Relaxed structures: I-43d Sc4C3(100) on P21 HfZrO4(001) [ferroelectric hafnia (100)]

1 cell of Sc4C3(100) on 2 of HfZrO4(001), with [010] along [110]; the film is strained by −0.5% and −0.9% in the plane and +0.6% along its normal. The learned potential PET-MAD placed the film on the substrate, for up to three pairs of terminations. DFT then relaxed up to 6 Å on each side of the interface, with the rest of the substrate held and the rest of the film rigid, and the same atoms of each slab alone.

The interface (39 C, 16 Hf, 64 O, 52 Sc and 16 Zr atoms), relaxed in r2SCAN+rVV10:
187
Lattice="5.0394 5.0603 0 -5.0394 5.0603 0 0 0 60.48" pbc="T T F"
O -0.033 1.251 7.938
O -0.033 6.311 7.938
O -2.488 3.938 8.112
O 2.551 3.938 8.112
Zr -1.22 2.526 8.896
Zr -1.22 7.587 8.896
Zr -3.819 5.111 9.046
Zr 1.22 5.111 9.046
O -2.753 6.674 9.748
O 2.286 6.674 9.748
O -0.081 3.786 10.019
O -0.081 8.847 10.019
O -0.124 1.265 10.542
O -0.124 6.325 10.542
O -2.727 4.186 10.866
O 2.312 4.186 10.866
Hf 1.201 2.529 11.473
Hf 1.201 7.589 11.473
Hf -1.18 5.081 11.791
Hf 3.86 5.081 11.791
O -2.212 6.807 12.367
O 2.828 6.807 12.367
O 0.189 3.791 12.776
O 0.189 8.852 12.776
O 0.182 1.266 13.093
O 0.182 6.327 13.093
O -2.145 4.362 13.579
O 2.894 4.362 13.579
Zr -1.181 2.51 14.11
Zr -1.181 7.57 14.11
Zr -3.864 5.04 14.44
Zr 1.175 5.04 14.44
O -2.9 6.892 14.971
O 2.14 6.892 14.971
O -0.198 3.784 15.513
O -0.198 8.844 15.513
O -0.207 1.252 15.683
O -0.206 6.313 15.683
O -2.866 4.335 16.209
O 2.173 4.335 16.209
Hf 1.164 2.516 16.731
Hf 1.164 7.576 16.731
Hf -1.168 5.046 17.066
Hf 3.871 5.046 17.066
O -2.177 6.865 17.588
O 2.862 6.865 17.588
O 0.202 3.782 18.113
O 0.202 8.843 18.113
O 0.193 1.254 18.283
O 0.193 6.314 18.283
O -2.144 4.362 18.826
O 2.895 4.362 18.826
Zr -1.18 2.51 19.357
Zr -1.18 7.57 19.357
Zr -3.863 5.04 19.687
Zr 1.176 5.04 19.687
O -2.899 6.892 20.217
O 2.141 6.892 20.217
O -0.196 3.784 20.76
O -0.196 8.844 20.76
O -0.205 1.252 20.93
O -0.205 6.313 20.93
O -2.865 4.335 21.455
O 2.174 4.335 21.455
Hf 1.165 2.516 21.977
Hf 1.165 7.576 21.977
Hf -1.167 5.046 22.313
Hf 3.872 5.046 22.313
O -2.176 6.865 22.835
O 2.863 6.865 22.835
O 0.184 3.777 23.348
O 0.203 8.846 23.356
O 0.213 6.307 23.509
O 0.17 1.253 23.596
O -2.153 4.336 24.069
O 2.867 4.357 24.081
Zr -1.192 2.531 24.631
Zr -1.163 7.572 24.581
Zr 1.152 5.061 24.91
Zr -3.827 5.047 24.982
O -2.889 6.898 25.419
O 2.14 6.842 25.48
O -0.109 3.78 25.978
O -0.192 8.876 25.974
O -0.334 6.281 26.106
O -0.135 1.258 26.345
O -2.781 4.267 26.702
O 2.266 4.327 26.821
Hf 0.999 7.584 27.123
Hf 1.302 2.591 27.151
Hf 3.818 5.246 27.669
Hf -1.129 4.832 27.78
O 2.732 6.931 28.117
O -2.489 6.552 28.29
O 0.276 6.194 28.538
O 0.071 3.297 28.563
C 0.076 9.126 29.019
Sc -1.044 7.272 29.618
Sc 2.054 7.797 29.837
C -1.876 4.662 30.247
Sc -3.562 5.936 30.22
Sc -0.164 3.337 30.631
C 2.372 3.026 31
C -1.457 1.551 31.098
Sc -0.645 9.321 31.323
Sc 1.809 5.385 31.568
C 0.538 7.332 31.761
Sc -1.205 6.005 32.335
Sc -2.733 3.554 32.464
C -3.869 5.44 32.743
C -0.075 4.139 32.817
Sc 1.823 2.937 33.146
Sc -0.72 1.521 33.183
C 3.029 4.798 33.7
Sc -0.239 8.581 34.22
Sc 1.246 6.052 34.277
C -2.649 2.9 34.606
C -1.338 6.664 34.571
Sc -0.741 4.033 34.95
Sc -3.261 5.536 34.948
C 0.52 2.254 35.489
Sc 2.296 3.518 36.029
Sc 3.784 6.051 36.031
C 1.169 5.431 36.394
C -0.13 9.198 36.392
Sc -0.738 6.56 36.759
Sc 1.776 8.068 36.758
C -1.999 4.783 37.296
Sc -0.226 3.516 37.838
Sc -3.773 6.052 37.838
C -1.351 1.608 38.203
C 2.393 2.902 38.202
Sc 1.779 5.536 38.565
Sc -0.741 9.093 38.567
C 0.52 7.314 39.107
Sc -2.744 3.518 39.646
Sc -1.255 6.051 39.648
C -0.13 4.138 40.01
C -3.87 5.431 40.011
Sc -0.738 1.5 40.376
Sc 1.776 3.008 40.375
C 3.041 4.783 40.913
Sc 1.267 6.052 41.455
Sc -0.225 8.576 41.455
C -2.647 2.902 41.819
C -1.351 6.668 41.82
Sc -0.741 4.033 42.184
Sc -3.261 5.536 42.182
C 0.52 2.254 42.724
Sc 2.296 3.518 43.263
Sc 3.784 6.051 43.265
C 1.169 5.431 43.628
C -0.13 9.198 43.627
Sc -0.738 6.56 43.993
Sc 1.776 8.068 43.992
C -1.999 4.783 44.53
Sc -0.226 3.516 45.072
Sc -3.773 6.052 45.072
C -1.351 1.608 45.437
C 2.393 2.902 45.436
Sc 1.779 5.536 45.8
Sc -0.741 9.093 45.801
C 0.52 7.314 46.341
Sc -2.744 3.518 46.88
Sc -1.255 6.051 46.882
C -3.9 5.373 47.188
C -0.178 4.138 47.264
Sc -0.699 1.515 47.602
Sc 1.768 3.034 47.592
C 2.979 4.841 48.254
Sc 1.154 6.077 48.657
Sc -0.211 8.704 48.724
C -1.372 6.823 48.976
C -2.773 2.95 49.145
Sc -3.175 5.568 49.354
Sc -0.754 3.934 49.51
C 0.499 2.148 49.627
Sc 2.11 3.45 50.437
Sc 3.522 6.034 50.378
C 0.956 5.298 50.87
Sc -0.68 6.816 51.038
C -0.238 9.225 51.027
Sc -3.087 3.247 51.388
C -2.245 5.34 51.658
C -0.994 2.455 51.975
Sc 0.645 0.896 52.095
Sc -0.433 4.381 52.543

The strained slab of I-43d Sc4C3(100) alone (39 C and 52 Sc atoms), relaxed in r2SCAN+rVV10:
91
Lattice="5.0394 5.0603 0 -5.0394 5.0603 0 0 0 38.4" pbc="T T F"
Sc -2.368 3.337 7.533
C 0.807 9.018 8.127
Sc -0.631 7.291 8.282
C -1.343 5.113 8.483
Sc -3.399 6.006 8.682
C 2.437 3.193 9.075
Sc 0.029 3.477 9.096
C -1.544 1.873 9.255
Sc 4.326 4.58 9.669
Sc 1.713 5.67 9.69
Sc -2.925 3.548 10.473
C 0.384 7.311 10.465
Sc -1.214 5.911 10.8
C -3.799 5.655 10.909
C 0.075 4.158 11.155
Sc 1.97 3.017 11.353
Sc -0.716 1.714 11.488
C 3.126 4.899 11.888
Sc 1.302 6.096 12.511
Sc -0.217 8.557 12.484
C -2.654 2.995 12.818
C -1.405 6.714 12.93
Sc -0.739 4.057 13.233
Sc -3.258 5.56 13.231
C 0.523 2.278 13.773
Sc 2.298 3.543 14.312
Sc 3.787 6.075 14.314
C 1.172 5.455 14.677
C -0.128 9.223 14.676
Sc -0.735 6.585 15.042
Sc 1.778 8.092 15.041
C -1.996 4.808 15.579
Sc -0.223 3.54 16.121
Sc -3.77 6.076 16.121
C -1.349 1.633 16.486
C 2.395 2.926 16.485
Sc 1.781 5.56 16.849
Sc -0.739 9.117 16.85
C 0.522 7.339 17.39
Sc -2.741 3.542 17.929
Sc -1.253 6.075 17.931
C -0.128 4.162 18.293
C -3.868 5.455 18.294
Sc -0.735 1.524 18.659
Sc 1.778 3.032 18.659
C 3.043 4.808 19.196
Sc 1.269 6.076 19.738
Sc -0.223 8.6 19.738
C -2.644 2.926 20.102
C -1.349 6.693 20.104
Sc -0.739 4.057 20.467
Sc -3.258 5.56 20.466
C 0.523 2.278 21.007
Sc 2.298 3.543 21.547
Sc 3.787 6.075 21.548
C 1.172 5.455 21.911
C -0.128 9.223 21.91
Sc -0.735 6.585 22.276
Sc 1.778 8.092 22.276
C -1.996 4.808 22.813
Sc -0.223 3.54 23.355
Sc -3.77 6.076 23.356
C -1.349 1.633 23.721
C 2.395 2.926 23.719
Sc 1.781 5.56 24.083
Sc -0.739 9.117 24.084
C 0.522 7.339 24.624
Sc -2.741 3.542 25.164
Sc -1.253 6.075 25.165
C -0.175 4.162 25.547
C -3.897 5.397 25.471
Sc -0.697 1.54 25.885
Sc 1.771 3.058 25.875
C 2.982 4.866 26.537
Sc 1.156 6.101 26.94
Sc -0.209 8.729 27.007
C -1.37 6.848 27.259
C -2.771 2.975 27.429
Sc -3.173 5.593 27.637
Sc -0.752 3.958 27.794
C 0.501 2.172 27.91
Sc 2.112 3.474 28.72
Sc 3.525 6.059 28.661
C 0.959 5.323 29.153
Sc -0.678 6.841 29.322
C -0.236 9.249 29.31
Sc -3.085 3.271 29.671
C -2.243 5.364 29.941
C -0.992 2.479 30.258
Sc 0.647 0.921 30.379
Sc -0.43 4.405 30.826

The interface (39 C, 16 Hf, 64 O, 52 Sc and 16 Zr atoms), relaxed in r2SCAN+rVV10:
187
Lattice="5.0394 5.0603 0 -5.0394 5.0603 0 0 0 60.48" pbc="T T F"
O 0.007 1.216 7.849
O 0.007 6.276 7.849
O -2.554 3.902 8.039
O 2.485 3.902 8.039
Hf 1.207 2.496 8.778
Hf 1.207 7.556 8.778
Hf -1.23 5.092 8.96
Hf 3.81 5.092 8.96
O -2.33 6.633 9.645
O 2.71 6.633 9.645
O 0.101 3.769 9.886
O 0.101 8.83 9.886
O 0.096 1.246 10.432
O 0.096 6.306 10.432
O -2.263 4.206 10.774
O 2.776 4.206 10.774
Zr -1.208 2.51 11.389
Zr -1.208 7.57 11.389
Zr -3.85 5.065 11.68
Zr 1.189 5.065 11.68
O -2.867 6.83 12.27
O 2.172 6.829 12.27
O -0.178 3.786 12.703
O -0.178 8.846 12.703
O -0.197 1.26 13.008
O -0.196 6.321 13.008
O -2.868 4.335 13.486
O 2.172 4.335 13.486
Hf 1.163 2.516 14.008
Hf 1.163 7.576 14.008
Hf -1.169 5.046 14.344
Hf 3.87 5.046 14.344
O -2.179 6.865 14.866
O 2.861 6.865 14.866
O 0.201 3.782 15.391
O 0.201 8.843 15.391
O 0.192 1.254 15.561
O 0.192 6.314 15.561
O -2.145 4.362 16.104
O 2.894 4.362 16.104
Zr -1.181 2.51 16.634
Zr -1.181 7.57 16.634
Zr -3.864 5.04 16.964
Zr 1.175 5.04 16.964
O -2.9 6.892 17.495
O 2.14 6.892 17.495
O -0.198 3.784 18.038
O -0.198 8.844 18.038
O -0.207 1.252 18.207
O -0.206 6.313 18.207
O -2.866 4.335 18.733
O 2.173 4.335 18.733
Hf 1.164 2.516 19.255
Hf 1.164 7.576 19.255
Hf -1.168 5.046 19.59
Hf 3.871 5.046 19.59
O -2.177 6.865 20.112
O 2.862 6.865 20.112
O 0.202 3.782 20.638
O 0.202 8.843 20.638
O 0.193 1.254 20.808
O 0.193 6.314 20.808
O -2.144 4.362 21.351
O 2.895 4.362 21.351
Zr -1.18 2.51 21.881
Zr -1.18 7.57 21.881
Zr -3.863 5.04 22.211
Zr 1.176 5.04 22.211
O -2.899 6.892 22.742
O 2.141 6.892 22.742
O -0.188 3.781 23.266
O -0.199 8.842 23.296
O -0.206 6.309 23.445
O -0.204 1.241 23.47
O -2.866 4.345 24.003
O 2.185 4.327 23.972
Hf 1.181 2.515 24.498
Hf 1.152 7.584 24.5
Hf -1.144 5.051 24.822
Hf 3.834 5.043 24.883
O 2.853 6.872 25.31
O -2.154 6.843 25.361
O 0.225 3.812 25.832
O 0.191 8.84 25.946
O 0.239 6.299 26.049
O 0.173 1.282 26.057
O 2.84 4.329 26.664
O -2.082 4.362 26.658
Zr -1.162 2.597 27.024
Zr -1.15 7.555 27.12
Zr -3.829 5.163 27.404
Zr 1.107 5.082 27.566
O -2.896 6.914 27.914
O 2.47 6.649 28.019
O -0.111 3.555 28.533
O -0.162 6.546 28.63
C -4.863 5.113 29.219
Sc 1.242 2.359 29.631
Sc 3.324 6.152 29.76
C 2.137 4.386 30.212
Sc 0.423 5.8 30.638
Sc -1.016 8.253 30.565
C -2.152 6.345 31.08
C 1.72 7.533 31.148
Sc -4.035 5.128 31.337
Sc -1.58 3.707 31.486
C -0.277 1.912 31.772
Sc 1.492 3.187 32.412
Sc 2.983 5.711 32.501
C 0.365 5.077 32.836
C -0.912 8.856 32.79
Sc -1.534 6.228 33.19
Sc 0.976 7.704 33.2
C -2.769 4.413 33.717
Sc 0.501 0.624 34.257
Sc -0.995 3.17 34.291
C 1.604 2.543 34.613
C 2.915 6.317 34.637
Sc 3.523 3.675 34.981
Sc 1.003 5.179 34.983
C -0.258 6.957 35.523
Sc -2.034 5.693 36.062
Sc 1.517 8.221 36.064
C -0.907 3.781 36.427
C -4.647 5.074 36.426
Sc 1 2.651 36.792
Sc 3.526 6.204 36.791
C 2.26 4.428 37.329
Sc 0.487 5.696 37.871
Sc -1.005 8.22 37.871
C -2.131 6.31 38.235
C 1.613 7.603 38.236
Sc -1.517 3.675 38.598
Sc -4.036 5.179 38.6
C -0.258 1.897 39.14
Sc 1.517 3.161 39.681
Sc 3.006 5.693 39.679
C 0.392 5.074 40.043
C -0.907 8.841 40.044
Sc -1.514 6.204 40.409
Sc 1 7.712 40.409
C -2.779 4.428 40.946
Sc 0.487 0.635 41.488
Sc -1.005 3.159 41.489
C 1.613 2.543 41.853
C 2.908 6.31 41.852
Sc 3.523 3.675 42.216
Sc 1.003 5.179 42.217
C -0.258 6.957 42.757
Sc -2.034 5.693 43.297
Sc 1.517 8.221 43.298
C -0.907 3.781 43.661
C -4.647 5.074 43.66
Sc 1 2.651 44.026
Sc 3.526 6.204 44.026
C 2.26 4.428 44.563
Sc 0.487 5.696 45.105
Sc -1.005 8.22 45.106
C -2.131 6.31 45.469
C 1.613 7.603 45.471
Sc -1.517 3.675 45.833
Sc -4.036 5.179 45.834
C -0.258 1.897 46.374
Sc 1.517 3.161 46.915
Sc 3.006 5.693 46.914
C -0.878 8.899 47.221
C 0.44 5.074 47.297
Sc -1.507 6.177 47.625
Sc 0.961 7.696 47.635
C -2.717 4.37 48.287
Sc -0.892 3.135 48.69
Sc 0.473 0.507 48.757
C 1.634 2.388 49.01
C 3.035 6.261 49.179
Sc 3.437 3.643 49.387
Sc 1.016 5.278 49.544
C -0.237 7.063 49.66
Sc 1.779 8.238 50.411
Sc -1.848 5.762 50.47
C -0.694 3.913 50.903
Sc 0.942 2.395 51.072
C -4.539 5.047 51.06
Sc 3.349 5.965 51.421
C 2.507 3.872 51.691
C 1.256 6.757 52.008
Sc -0.383 8.315 52.129
Sc 0.695 4.831 52.576
